Relaxed surfaces of TaPdPt2 (I4/mmm)

Miller indices refer to the conventional cell with roughly a = 3.9 Å, c = 8.0 Å. A slab's termination, or an adsorbate's site, needn't be the most stable one. Unless it was free, the lattice is the bulk crystal's, which may come from another functional.

A (112) slab (7 Pd, 14 Pt and 7 Ta atoms), relaxed in r2SCAN:
28
Lattice="4.8471 0 0 0 5.5746 0 0 0 28.5821" pbc="T T F"
Pd 0.026 2.787 7.35
Pt 2.522 1.421 7.454
Pt 2.522 4.153 7.454
Ta 0.044 0 7.627
Ta 3.263 2.787 9.623
Pd 3.217 0 9.743
Pt 0.803 1.404 9.742
Pt 0.803 4.171 9.742
Ta 1.635 0 12.029
Pt 4.06 1.4 12.013
Pd 1.646 2.787 12.009
Pt 4.06 4.175 12.013
Pd 0.039 0 14.291
Pt 2.462 1.394 14.291
Ta 0.039 2.787 14.291
Pt 2.462 4.181 14.291
Ta 3.29 0 16.554
Pt 0.864 1.4 16.569
Pd 3.279 2.787 16.573
Pt 0.864 4.175 16.569
Pd 1.708 0 18.84
Pt 4.122 1.404 18.84
Pt 4.122 4.171 18.84
Ta 1.662 2.787 18.959
Ta 0.034 0 20.955
Pt 2.402 1.421 21.128
Pt 2.402 4.153 21.128
Pd 0.052 2.787 21.232

A (101) slab (4 Pd, 8 Pt and 4 Ta atoms), relaxed in r2SCAN with the first 6 atoms held:
16
Lattice="3.9418 0 0 -1.9709 4.4284 0 0 0 28.1371" pbc="T T F"
Pt 1.971 3.572 11.862
Ta 1.971 0.92 12.745
Pt 0 2.695 13.627
Pd 0 0.042 14.51
Pt 1.971 1.818 15.392
Ta 0 3.594 16.275
Pd 0 3.567 7.513
Pt 0 0.999 8.418
Ta 1.971 2.71 9.14
Pt 1.971 0.044 10.133
Pd 0 1.798 11.022
Pt 0 0.925 17.174
Pd 1.971 2.717 18.018
Pt 1.971 0.085 19.046
Ta 0 1.81 19.752
Pt 1.971 3.366 20.618
